Relaxed structures from a DFT study of interstitial N at the coincidence interface of NiAl(110) with Si-terminated 3C-SiC(111)

They can include metastable forms and reference structures, such as a clean host or a free molecule. Learned potentials proposed many of the starting structures, and made any amorphous part.

A periodic cell (Al64NNi64), relaxed in r2SCAN:
129
Lattice="11.455 0 0 0 11.455 0 0 0 11.455" pbc="T T T"
Ni 5.738 0.003 0.003
Ni 8.575 0.002 0.003
Ni 5.731 2.896 0.03
Ni 8.584 2.897 0.03
Ni 5.729 8.562 0.029
Ni 8.583 8.561 0.03
Al 1.429 1.416 1.413
Al 4.287 1.424 1.422
Al 7.157 1.438 1.44
Al 10.025 1.424 1.423
Al 1.429 4.276 1.41
Al 4.221 4.256 1.389
Al 10.09 4.257 1.391
Al 1.429 7.182 1.41
Al 4.223 7.2 1.39
Al 10.091 7.202 1.389
Al 1.429 10.043 1.413
Al 4.288 10.035 1.423
Al 7.157 10.02 1.439
Al 10.025 10.034 1.422
Al 7.157 4.329 1.463
Al 7.155 7.13 1.463
Ni 0.005 0.002 2.863
Ni 2.853 0.002 2.863
Ni 5.718 0.002 2.863
Ni 8.595 0.001 2.862
Ni 0.02 2.825 2.864
Ni 2.837 2.824 2.863
Ni 5.702 2.83 2.862
Ni 8.611 2.828 2.864
Ni 0.06 5.729 2.863
Ni 2.798 5.729 2.863
Ni 5.305 5.725 2.863
N 7.157 5.729 2.863
Ni 9.009 5.732 2.863
Ni 0.02 8.634 2.863
Ni 2.838 8.634 2.862
Ni 5.702 8.63 2.862
Ni 8.611 8.628 2.864
Al 1.429 1.415 4.313
Al 4.288 1.424 4.304
Al 7.156 1.438 4.287
Al 10.025 1.423 4.303
Al 1.429 4.276 4.316
Al 4.221 4.256 4.337
Al 7.158 4.329 4.263
Al 10.091 4.258 4.336
Al 7.156 7.13 4.262
Al 1.429 7.182 4.316
Al 4.223 7.201 4.335
Al 10.092 7.202 4.337
Al 1.429 10.043 4.313
Al 4.288 10.035 4.303
Al 7.156 10.021 4.286
Al 10.026 10.034 4.303
Ni 2.876 0.002 5.747
Ni 5.738 0.001 5.723
Ni 8.575 0 5.723
Ni 11.437 0.001 5.747
Ni 5.73 2.897 5.696
Ni 8.584 2.896 5.697
Ni 5.729 8.562 5.696
Ni 8.582 8.562 5.696
Ni 0.009 2.835 5.756
Ni 2.847 2.836 5.757
Ni 0.02 5.73 5.768
Ni 2.837 5.73 5.768
Ni 5.703 5.729 5.764
Ni 8.611 5.729 5.764
Ni 0.011 8.622 5.757
Ni 2.848 8.622 5.756
Al 7.156 1.447 7.144
Al 7.156 10.01 7.145
Al 1.429 1.413 7.178
Al 4.317 1.434 7.158
Al 9.996 1.433 7.158
Al 1.429 4.279 7.176
Al 4.287 4.288 7.168
Al 7.157 4.306 7.154
Al 10.025 4.289 7.168
Al 1.429 7.179 7.177
Al 4.288 7.17 7.168
Al 7.157 7.153 7.155
Al 10.025 7.17 7.169
Al 1.429 10.045 7.178
Al 4.317 10.024 7.158
Al 9.996 10.024 7.158
Ni 2.893 0.002 8.59
Ni 5.75 0.002 8.59
Ni 8.562 0.001 8.591
Ni 11.42 0.001 8.591
Ni 2.876 2.845 8.59
Ni 11.437 2.845 8.59
Ni 5.738 2.869 8.59
Ni 8.575 2.869 8.589
Ni 0.006 5.729 8.591
Ni 2.852 5.729 8.59
Ni 5.718 5.728 8.59
Ni 8.595 5.73 8.59
Ni 2.876 8.613 8.591
Ni 5.738 8.589 8.592
Ni 8.575 8.589 8.591
Ni 11.437 8.613 8.591
Al 1.429 1.413 10.002
Al 4.317 1.434 10.023
Al 7.157 1.448 10.036
Al 9.996 1.434 10.023
Al 1.429 4.279 10.004
Al 4.287 4.288 10.012
Al 7.156 4.305 10.026
Al 10.025 4.289 10.012
Al 1.429 7.179 10.005
Al 4.287 7.169 10.013
Al 7.156 7.152 10.026
Al 10.025 7.17 10.013
Al 1.429 10.045 10.003
Al 4.317 10.025 10.023
Al 7.157 10.011 10.037
Al 9.996 10.024 10.023
Ni 2.876 0.002 11.434
Ni 11.437 0.001 11.434
Ni 0.01 2.836 11.425
Ni 2.847 2.836 11.424
Ni 0.021 5.729 11.413
Ni 2.838 5.728 11.413
Ni 5.702 5.729 11.417
Ni 8.61 5.729 11.416
Ni 0.011 8.622 11.424
Ni 2.849 8.623 11.425

A periodic cell (Al64NNi64), relaxed in r2SCAN:
129
Lattice="11.455 0 0 0 11.455 0 0 0 11.455" pbc="T T T"
Ni 5.735 2.845 0.012
Ni 8.574 2.846 0.012
Ni 5.737 5.738 0.014
Ni 8.575 5.737 0.012
Ni 2.874 8.598 0.013
Ni 11.437 8.599 0.013
Ni 2.873 11.438 0.013
Ni 11.436 11.439 0.012
Ni 2.891 2.829 0.078
Ni 11.42 2.828 0.078
Ni 2.892 5.754 0.078
Ni 11.419 5.755 0.078
Al 4.319 1.4 1.445
Al 7.155 1.409 1.429
Al 9.991 1.4 1.444
Al 7.155 4.291 1.434
Al 4.319 7.182 1.445
Al 7.156 7.174 1.429
Al 9.992 7.183 1.445
Al 1.428 10.019 1.433
Al 4.31 10.019 1.429
Al 7.155 10.019 1.414
Al 10.001 10.019 1.429
Al 1.428 1.403 1.454
Al 1.428 4.292 1.522
Al 4.317 4.291 1.454
Al 9.994 4.291 1.454
Al 1.428 7.18 1.454
Ni 2.891 2.829 2.867
Ni 5.745 2.846 2.867
Ni 8.565 2.846 2.867
Ni 11.42 2.828 2.868
Ni 5.746 5.736 2.868
Ni 8.566 5.737 2.868
Ni 2.891 5.754 2.867
Ni 11.419 5.754 2.868
Ni 2.873 8.609 2.868
Ni 5.742 8.607 2.868
Ni 8.568 8.606 2.868
Ni 11.438 8.609 2.868
Ni 2.873 11.429 2.867
Ni 5.743 11.432 2.867
Ni 8.568 11.431 2.868
Ni 11.437 11.429 2.867
Al 1.428 4.291 4.213
Al 1.427 1.403 4.28
Al 4.319 1.4 4.29
Al 7.155 1.409 4.306
Al 9.991 1.4 4.29
Al 4.316 4.291 4.281
Al 7.155 4.291 4.301
Al 9.993 4.291 4.281
Al 1.428 7.18 4.281
Al 4.32 7.182 4.29
Al 7.156 7.173 4.306
Al 9.992 7.183 4.29
Al 1.428 10.019 4.302
Al 4.31 10.019 4.306
Al 7.155 10.019 4.321
Al 10.001 10.019 4.306
Ni 2.891 2.828 5.657
Ni 5.735 2.845 5.723
Ni 8.574 2.845 5.721
Ni 11.419 2.828 5.657
Ni 5.737 5.737 5.723
Ni 8.576 5.737 5.723
Ni 2.891 5.755 5.657
Ni 11.419 5.754 5.657
Ni 2.875 8.599 5.723
Ni 11.437 8.6 5.722
Ni 2.874 11.438 5.721
Ni 11.436 11.439 5.722
Ni 5.728 8.591 5.759
Ni 8.583 8.591 5.76
Ni 5.729 11.446 5.759
Ni 8.583 11.446 5.759
Al 1.428 4.291 6.809
Al 1.427 1.408 7.115
Al 4.31 4.291 7.116
Al 10 4.291 7.115
Al 1.429 7.175 7.115
Al 4.28 1.438 7.167
Al 7.155 1.436 7.178
Al 10.03 1.439 7.169
Al 7.156 4.291 7.159
Al 4.28 7.144 7.169
Al 7.155 7.147 7.177
Al 10.031 7.144 7.168
Al 1.428 10.019 7.159
Al 4.283 10.019 7.177
Al 7.155 10.019 7.183
Al 10.028 10.019 7.177
Ni 0.016 0.01 8.595
Ni 2.84 0.011 8.595
Ni 5.713 0.005 8.595
Ni 8.597 0.006 8.595
Ni 0.009 2.875 8.595
Ni 2.842 2.871 8.595
Ni 5.709 2.88 8.595
Ni 8.603 2.879 8.595
N 1.428 4.291 8.595
Ni 0.013 5.712 8.595
Ni 2.847 5.707 8.596
Ni 5.708 5.704 8.595
Ni 8.602 5.703 8.595
Ni 0.016 8.571 8.595
Ni 2.84 8.573 8.595
Ni 5.714 8.576 8.596
Ni 8.598 8.577 8.595
Al 4.28 1.439 10.022
Al 7.155 1.436 10.013
Al 10.03 1.439 10.022
Al 7.155 4.292 10.031
Al 4.28 7.144 10.021
Al 7.155 7.147 10.012
Al 10.03 7.144 10.023
Al 1.428 10.019 10.031
Al 4.283 10.019 10.013
Al 7.155 10.019 10.007
Al 10.027 10.019 10.013
Al 1.427 1.408 10.075
Al 4.311 4.291 10.075
Al 10.001 4.292 10.074
Al 1.429 7.175 10.075
Al 1.428 4.292 10.381
Ni 5.728 8.591 11.431
Ni 8.582 8.591 11.431
Ni 5.727 11.446 11.431
Ni 8.582 11.446 11.431

A periodic cell (Al64NNi64), relaxed in r2SCAN:
129
Lattice="11.455 0 0 0 11.455 0 0 0 11.455" pbc="T T T"
Ni 2.881 2.882 0.007
Ni 5.743 2.857 0.008
Ni 8.58 2.858 0.007
Ni 11.443 2.882 0.007
Ni 2.898 5.725 0.006
Ni 5.756 5.726 0.006
Ni 8.567 5.724 0.007
Ni 11.425 5.725 0.006
Ni 2.881 8.568 0.006
Ni 5.743 8.592 0.006
Ni 8.58 8.592 0.005
Ni 11.442 8.568 0.006
Ni 0.011 11.452 0.007
Ni 2.857 11.453 0.006
Ni 5.723 11.452 0.007
Ni 8.6 11.453 0.007
Al 1.435 1.447 1.421
Al 4.293 1.438 1.429
Al 7.162 1.42 1.443
Al 10.03 1.438 1.429
Al 1.435 4.313 1.419
Al 4.322 4.293 1.439
Al 10.001 4.292 1.439
Al 1.434 7.137 1.418
Al 4.322 7.157 1.439
Al 10.001 7.157 1.439
Al 1.434 10.002 1.42
Al 4.293 10.011 1.428
Al 7.162 10.028 1.443
Al 10.03 10.012 1.429
Al 7.162 4.279 1.453
Al 7.162 7.171 1.452
Ni 0.016 2.891 2.84
Ni 2.854 2.891 2.841
Ni 2.882 5.726 2.849
Ni 11.442 5.725 2.849
Ni 0.015 8.559 2.841
Ni 2.852 8.559 2.84
Ni 0.026 11.452 2.829
Ni 2.843 11.452 2.829
Ni 5.708 11.452 2.834
Ni 8.615 11.452 2.833
Ni 5.734 2.831 2.9
Ni 8.588 2.83 2.901
Ni 5.743 5.726 2.874
Ni 8.58 5.726 2.874
Ni 5.736 8.619 2.901
Ni 8.589 8.62 2.901
Al 7.16 1.398 4.334
Al 1.434 1.45 4.281
Al 4.227 1.469 4.261
Al 10.097 1.471 4.26
Al 1.434 4.311 4.284
Al 4.293 4.303 4.294
Al 7.162 4.289 4.31
Al 10.03 4.303 4.293
Al 1.434 7.139 4.284
Al 4.292 7.147 4.294
Al 10.03 7.147 4.294
Al 7.162 7.161 4.311
Al 1.434 9.999 4.281
Al 4.226 9.979 4.26
Al 10.095 9.98 4.262
Al 7.163 10.052 4.335
Ni 9.014 0.001 5.733
Ni 0.025 2.902 5.734
Ni 2.843 2.902 5.733
Ni 5.707 2.899 5.733
Ni 8.616 2.896 5.735
Ni 0.01 5.725 5.734
Ni 2.858 5.725 5.734
Ni 5.724 5.725 5.735
Ni 8.6 5.724 5.734
Ni 0.025 8.548 5.735
Ni 2.843 8.548 5.734
Ni 5.707 8.554 5.734
Ni 8.616 8.551 5.735
Ni 5.31 11.449 5.733
Ni 0.065 11.452 5.734
Ni 2.803 11.452 5.733
N 7.162 11.452 5.735
Al 7.161 1.398 7.134
Al 7.163 10.052 7.135
Al 1.434 1.45 7.187
Al 4.228 1.469 7.206
Al 10.097 1.47 7.208
Al 1.434 4.311 7.184
Al 4.293 4.303 7.174
Al 7.161 4.288 7.157
Al 10.031 4.302 7.175
Al 1.434 7.138 7.184
Al 4.293 7.147 7.175
Al 10.03 7.147 7.175
Al 7.161 7.161 7.158
Al 1.434 10 7.187
Al 4.227 9.98 7.208
Al 10.095 9.982 7.206
Ni 5.734 2.83 8.567
Ni 8.588 2.83 8.567
Ni 0.016 2.891 8.628
Ni 2.853 2.89 8.627
Ni 2.881 5.725 8.618
Ni 5.743 5.724 8.594
Ni 8.58 5.724 8.594
Ni 11.442 5.724 8.618
Ni 0.014 8.559 8.627
Ni 2.852 8.559 8.628
Ni 5.735 8.621 8.567
Ni 8.589 8.62 8.568
Ni 0.025 11.453 8.639
Ni 2.842 11.453 8.639
Ni 5.708 11.453 8.636
Ni 8.615 11.453 8.636
Al 1.434 1.447 10.048
Al 4.293 1.438 10.04
Al 7.162 1.422 10.026
Al 10.031 1.438 10.04
Al 1.434 4.313 10.049
Al 4.322 4.293 10.029
Al 7.161 4.278 10.016
Al 10.001 4.292 10.029
Al 1.434 7.137 10.049
Al 4.322 7.158 10.029
Al 7.161 7.171 10.015
Al 10.001 7.157 10.029
Al 1.434 10.003 10.047
Al 4.293 10.012 10.039
Al 7.162 10.029 10.026
Al 10.031 10.012 10.04

A periodic cell (Al60C56NNi60Si56), relaxed in r2SCAN with the first 48 atoms held:
233
Lattice="0 8.0993 0 -14.3177 0 0 -0.8607 0.5559 22.5271" pbc="T T T"
Ni -14.124 4.299 0.047
Ni -2.781 4.528 0.047
Al -9.763 6.338 0.011
Al -7.002 6.496 0.005
Ni -11.021 0.296 0.065
Ni -5.818 0.423 0.099
Ni -11.247 4.211 0.06
Ni -5.642 4.622 0.052
Ni -8.423 0.362 0.175
Si -0.983 2.911 19.941
Si -4.018 3.498 19.939
Si -2.995 0.574 19.981
Si -6.059 1.154 20.046
Si -12.248 2.318 19.992
Si -7.07 4.089 19.998
Si -10.185 4.643 19.998
Si -13.252 5.197 19.985
Si -1.98 5.768 19.963
Si -5.034 6.35 19.972
Si -8.126 6.944 19.963
Si -11.228 7.547 19.997
Si -14.271 8.115 19.969
Si -9.154 1.729 20.083
C -5.705 2.917 20.533
C -12.92 6.954 20.512
C -13.958 1.771 20.632
C -2.678 2.324 20.575
C -11.867 4.051 20.627
C -14.94 4.632 20.563
C -3.672 5.217 20.558
C -6.752 5.821 20.614
C -9.829 6.373 20.64
C -1.64 7.537 20.566
C -7.776 0.564 20.729
C -10.888 1.192 20.685
C -8.787 3.513 20.653
C -4.682 8.102 20.661
Ni -14.864 0.825 22.399
Ni -3.714 1.017 22.411
Al -13.605 2.851 22.443
Al -10.721 2.905 22.385
Al -2.242 3.004 22.447
Ni -9.293 4.966 22.406
Al -13.447 6.874 22.447
Al -7.948 3.015 22.503
Al -5.167 3.062 22.468
Al -2.092 6.977 22.46
Al -5.022 7.127 22.519
Al -1.279 0.402 1.835
Al -12.703 0.36 1.91
Al -4.192 0.452 1.932
Ni -14.186 2.401 1.93
Ni -5.655 2.483 1.931
Ni -2.782 2.453 1.882
Ni -14.108 6.449 1.861
Ni -11.254 6.425 1.931
Ni -2.702 6.499 1.939
Ni -11.289 2.359 1.972
Ni -8.486 2.422 1.96
Al -12.714 4.412 1.978
Al -9.853 4.421 1.987
Al -7.057 4.476 1.993
Al -4.189 4.498 1.993
Al -1.288 4.458 1.956
Ni -8.435 6.492 2.03
Ni -5.612 6.534 2.02
Al -9.862 0.388 2.085
Al -7.05 0.442 2.1
Ni -14.182 0.472 3.893
Ni -2.714 0.452 3.873
Al -1.314 2.474 3.937
Ni -5.588 0.434 4.004
Ni -11.339 0.471 4.015
Al -12.758 2.472 3.982
Al -9.887 2.484 4.034
Al -7.033 2.494 4.032
Al -4.189 2.488 3.973
Ni -14.181 4.491 3.978
Ni -11.324 4.487 3.993
Ni -8.474 4.514 4.003
Ni -5.608 4.538 4.004
Ni -2.72 4.508 3.985
Al -12.75 6.525 3.978
Al -9.915 6.517 4.039
Al -7.044 6.531 4.048
Al -4.139 6.54 3.984
Al -1.267 6.537 3.951
Ni -8.482 0.452 4.084
Al -4.141 0.506 5.943
Al -1.304 0.5 5.932
Al -12.8 0.502 5.992
Al -7.023 0.505 6.015
Ni -14.221 2.543 5.989
Ni -11.35 2.526 6.04
Ni -2.734 2.544 5.966
Al -9.914 4.547 6.042
Al -7.055 4.538 6.026
Al -4.16 4.546 5.994
Al -12.768 4.562 6.017
Al -1.311 4.559 5.999
Ni -14.201 6.567 6.033
Ni -5.58 6.574 6.02
Ni -2.713 6.57 6.003
Al -9.923 0.508 6.052
Ni -8.467 2.506 6.082
Ni -5.598 2.53 6.083
Ni -11.363 6.6 6.064
Ni -8.498 6.59 6.062
Ni -5.57 0.457 7.946
Ni -2.739 0.545 7.893
Ni -8.43 0.529 8.024
Ni -14.244 0.599 7.989
Ni -11.381 0.576 8.016
Al -12.819 2.586 8.025
Al -1.373 2.579 8.028
Ni -14.243 4.588 8.024
Ni -5.593 4.625 7.978
Ni -2.761 4.604 8.038
Al -7.033 6.596 8.025
Al -4.128 6.614 8.036
Al -9.912 2.561 8.098
Al -6.991 2.553 8.149
Al -4.177 2.568 8.058
Ni -11.367 4.584 8.078
Ni -8.482 4.571 8.072
Al -12.804 6.633 8.096
Al -9.93 6.618 8.079
Al -1.297 6.631 8.077
Al -12.786 0.587 10.024
Al -9.913 0.555 10.039
Al -1.225 0.562 9.991
Al -4.423 0.651 9.978
Ni -11.495 2.559 10.049
Ni -14.336 2.663 10.033
Al -12.801 4.642 10.025
Al -7.058 4.627 10.002
Al -4.236 4.592 10.024
Al -1.34 4.641 10.043
Ni -5.561 6.587 10.011
Ni -8.417 6.675 10.036
Al -7.05 0.539 10.051
Al -9.931 4.63 10.054
Ni -2.706 6.567 10.149
Ni -11.326 6.758 10.121
Ni -8.52 2.486 10.157
Ni -2.818 2.653 10.152
Ni -14.134 6.721 10.297
N -2.843 0.447 10.867
Ni -5.809 2.66 10.875
Si -12.174 2.266 12.336
Si -0.921 2.825 12.328
Si -5.092 6.305 12.325
Si -9.116 1.696 12.4
Si -3.996 3.378 12.429
Si -2.028 5.759 12.403
Si -8.16 6.848 12.351
Si -11.188 7.413 12.402
Si -14.24 7.959 12.442
Si -6.066 1.059 12.527
Si -7.13 3.961 12.498
Si -10.182 4.58 12.493
Si -13.265 5.195 12.454
Si -2.966 0.491 12.581
C -10.827 1.091 13.028
C -13.887 1.654 13.002
C -0.649 4.576 13.032
C -3.721 5.146 13.029
C -6.77 5.725 13.046
C -7.78 0.498 13.059
C -2.63 2.252 13.07
C -5.724 2.825 13.082
C -8.814 3.411 13.12
C -11.893 4 13.069
C -9.823 6.312 13.115
C -12.868 6.887 13.137
C -1.624 7.445 13.138
C -4.691 8.02 13.081
Si -10.844 1.112 14.938
Si -13.909 1.684 14.921
Si -0.633 4.584 14.935
Si -3.706 5.162 14.934
Si -6.768 5.741 14.946
Si -7.787 0.525 14.962
Si -2.656 2.279 14.962
Si -5.737 2.845 14.99
Si -8.812 3.423 14.999
Si -11.882 4.007 14.962
Si -9.825 6.326 14.981
Si -12.881 6.897 14.995
Si -1.629 7.46 14.995
Si -4.716 8.039 14.972
C -12.543 0.551 15.579
C -1.295 1.122 15.566
C -4.369 1.694 15.576
C -7.438 2.269 15.604
C -10.513 2.851 15.599
C -13.584 3.429 15.557
C -2.331 4.024 15.558
C -5.401 4.595 15.571
C -8.458 5.174 15.598
C -11.519 5.745 15.606
C -14.584 6.316 15.595
C -3.348 6.897 15.578
C -6.418 7.481 15.581
C -9.482 8.074 15.597
Si -2.33 4.042 17.443
Si -12.558 0.565 17.469
Si -1.309 1.141 17.452
Si -4.378 1.713 17.475
Si -7.44 2.289 17.511
Si -10.512 2.869 17.499
Si -13.585 3.453 17.452
Si -5.398 4.612 17.465
Si -8.461 5.184 17.481
Si -11.53 5.76 17.487
Si -14.592 6.338 17.476
Si -3.348 6.921 17.466
Si -6.417 7.504 17.473
Si -9.49 8.093 17.487
C -3.011 0.569 18.082
C -6.079 1.132 18.125
C -12.223 2.304 18.105
C -0.97 2.885 18.059
C -4.025 3.465 18.052
C -7.096 4.044 18.1
C -10.158 4.615 18.111
C -13.226 5.183 18.085
C -1.98 5.779 18.07
C -5.053 6.361 18.083
C -8.122 6.939 18.093
C -11.182 7.517 18.106
C -14.262 8.103 18.076
C -9.145 1.724 18.16

A periodic cell (Al60C56NNi60Si56), relaxed in r2SCAN with the first 48 atoms held:
233
Lattice="0 8.0993 0 -14.3177 0 0 -0.8607 0.5559 22.5271" pbc="T T T"
Ni -14.124 4.299 0.047
Ni -2.781 4.528 0.047
Al -9.763 6.338 0.011
Al -7.002 6.496 0.005
Ni -11.021 0.296 0.065
Ni -5.818 0.423 0.099
Ni -11.247 4.211 0.06
Ni -5.642 4.622 0.052
Ni -8.423 0.362 0.175
Si -0.983 2.911 19.941
Si -4.018 3.498 19.939
Si -2.995 0.574 19.981
Si -6.059 1.154 20.046
Si -12.248 2.318 19.992
Si -7.07 4.089 19.998
Si -10.185 4.643 19.998
Si -13.252 5.197 19.985
Si -1.98 5.768 19.963
Si -5.034 6.35 19.972
Si -8.126 6.944 19.963
Si -11.228 7.547 19.997
Si -14.271 8.115 19.969
Si -9.154 1.729 20.083
C -5.705 2.917 20.533
C -12.92 6.954 20.512
C -13.958 1.771 20.632
C -2.678 2.324 20.575
C -11.867 4.051 20.627
C -14.94 4.632 20.563
C -3.672 5.217 20.558
C -6.752 5.821 20.614
C -9.829 6.373 20.64
C -1.64 7.537 20.566
C -7.776 0.564 20.729
C -10.888 1.192 20.685
C -8.787 3.513 20.653
C -4.682 8.102 20.661
Ni -14.864 0.825 22.399
Ni -3.714 1.017 22.411
Al -13.605 2.851 22.443
Al -10.721 2.905 22.385
Al -2.242 3.004 22.447
Ni -9.293 4.966 22.406
Al -13.447 6.874 22.447
Al -7.948 3.015 22.503
Al -5.167 3.062 22.468
Al -2.092 6.977 22.46
Al -5.022 7.127 22.519
Al -1.267 0.372 1.838
Al -12.683 0.324 1.905
Al -4.16 0.418 1.939
Ni -14.172 2.363 1.92
Ni -5.629 2.449 1.933
Ni -2.764 2.423 1.885
Ni -14.098 6.415 1.867
Ni -11.233 6.392 1.933
Ni -2.679 6.464 1.931
Ni -11.261 2.322 1.96
Ni -8.454 2.38 1.965
Al -12.693 4.371 1.978
Al -9.828 4.382 1.984
Al -7.031 4.439 1.99
Al -1.271 4.417 1.957
Al -4.161 4.457 1.989
Ni -8.408 6.454 2.03
Ni -5.579 6.499 2.019
Al -9.834 0.341 2.088
Al -7.019 0.394 2.102
Ni -2.669 0.345 3.902
Ni -14.148 0.385 3.882
Al -1.215 6.449 3.949
Ni -5.525 0.345 4.007
Ni -11.303 0.375 4.009
Al -12.722 2.379 3.964
Al -9.837 2.389 4.018
Al -6.965 2.402 4.02
Al -4.12 2.394 3.988
Al -1.287 2.381 3.951
Ni -14.137 4.402 3.973
Ni -11.281 4.394 3.993
Ni -8.419 4.416 4.003
Ni -5.553 4.441 3.983
Ni -2.673 4.432 3.985
Al -12.708 6.436 3.979
Al -9.864 6.425 4.04
Al -6.987 6.435 4.046
Al -4.097 6.448 3.983
Ni -8.413 0.357 4.09
Al -12.743 0.367 5.991
Al -9.859 0.361 6.033
Al -6.923 0.361 6.031
Al -4.061 0.362 5.976
Al -1.23 0.361 5.952
Ni -14.162 2.402 5.973
Ni -11.289 2.384 5.99
Ni -8.356 2.358 6.026
Al -12.704 4.419 6.016
Al -9.842 4.422 6.032
Al -6.964 4.399 6.029
Al -4.112 4.397 5.984
Al -1.225 4.413 5.987
Ni -14.123 6.429 6.048
Ni -5.513 6.428 6.018
Ni -2.643 6.416 5.986
Ni -5.503 2.369 6.07
Ni -2.674 2.405 6.059
Ni -11.305 6.452 6.073
Ni -8.408 6.454 6.063
Al -9.761 2.404 7.944
Ni -2.665 4.442 7.942
Ni -5.446 0.312 8.012
Ni -2.629 0.265 7.966
Ni -14.143 0.422 8.045
Ni -11.31 0.411 8.011
Ni -8.347 0.356 7.996
Al -12.709 2.412 7.981
Ni -5.494 4.4 8.04
Al -6.926 6.426 8.037
Al -4.055 6.408 8.007
Al -6.907 2.381 8.103
Al -4.061 2.352 8.141
Al -1.305 2.372 8.062
Ni -14.143 4.373 8.062
Ni -11.292 4.44 8.075
Ni -8.383 4.441 8.065
Al -1.184 6.426 8.067
Al -12.718 6.455 8.112
Al -9.857 6.467 8.078
Ni -10.93 2.471 9.894
Al -6.892 0.333 10.022
Al -4.046 0.295 10.025
Al -9.76 0.36 10.006
Al -12.714 0.52 10.037
Al -6.943 4.442 10.041
Al -4.082 4.379 10.009
Al -1.328 4.413 10.019
Ni -2.607 6.343 10.048
Ni -5.426 6.407 10.007
Ni -8.324 6.542 10.036
Al -1.272 0.305 10.055
Ni -8.421 2.347 10.068
Ni -14.492 2.439 10.14
Al -12.708 4.276 10.065
Al -9.785 4.553 10.058
Ni -11.306 6.658 10.158
Ni -5.496 2.285 10.26
Ni -14.024 6.439 10.279
N -12.605 2.308 10.811
Ni -2.781 2.298 10.811
Si -2.103 5.785 12.34
Si -5.161 6.338 12.322
Si -6.123 1.161 12.425
Si -9.193 1.751 12.368
Si -0.986 2.841 12.402
Si -13.333 5.242 12.429
Si -8.203 6.891 12.358
Si -11.25 7.451 12.407
Si -3.064 0.544 12.481
Si -12.315 2.286 12.531
Si -4.13 3.423 12.479
Si -7.184 4.021 12.486
Si -10.238 4.62 12.494
Si -14.307 8.013 12.455
C -7.841 0.558 13.026
C -10.906 1.138 13.028
C -0.712 4.613 13.018
C -3.783 5.19 13.025
C -4.774 8.072 13.043
C -13.989 1.675 13.114
C -2.717 2.298 13.064
C -5.813 2.874 13.118
C -8.874 3.455 13.114
C -11.958 4.04 13.076
C -6.828 5.776 13.072
C -9.879 6.355 13.114
C -12.932 6.926 13.132
C -1.706 7.49 13.074
Si -7.829 0.565 14.939
Si -10.889 1.139 14.947
Si -0.683 4.614 14.929
Si -3.755 5.193 14.93
Si -4.765 8.077 14.943
Si -13.978 1.704 14.986
Si -2.718 2.3 14.969
Si -5.795 2.876 14.999
Si -8.855 3.455 14.993
Si -11.927 4.046 14.975
Si -6.81 5.777 14.952
Si -9.866 6.357 14.981
Si -12.93 6.926 14.995
Si -1.696 7.496 14.963
C -2.377 4.047 15.548
C -12.587 0.573 15.595
C -1.362 1.142 15.581
C -4.417 1.719 15.578
C -7.49 2.297 15.612
C -10.558 2.881 15.599
C -13.631 3.461 15.568
C -5.442 4.627 15.58
C -8.501 5.202 15.599
C -11.563 5.778 15.608
C -14.64 6.351 15.574
C -3.397 6.93 15.563
C -6.46 7.519 15.573
C -9.521 8.104 15.591
Si -2.359 4.056 17.44
Si -12.582 0.577 17.479
Si -1.347 1.152 17.463
Si -4.406 1.727 17.476
Si -7.469 2.305 17.511
Si -10.538 2.886 17.5
Si -13.613 3.474 17.459
Si -5.422 4.63 17.465
Si -8.485 5.2 17.48
Si -11.555 5.778 17.49
Si -14.625 6.358 17.466
Si -3.378 6.939 17.458
Si -6.441 7.525 17.467
Si -9.511 8.11 17.485
C -3.04 0.58 18.088
C -6.103 1.148 18.127
C -12.246 2.319 18.106
C -0.996 2.898 18.058
C -4.047 3.478 18.052
C -7.119 4.058 18.101
C -10.181 4.629 18.111
C -13.253 5.203 18.082
C -2.006 5.793 18.064
C -5.075 6.378 18.082
C -8.142 6.955 18.092
C -11.201 7.531 18.108
C -14.288 8.116 18.076
C -9.169 1.737 18.162
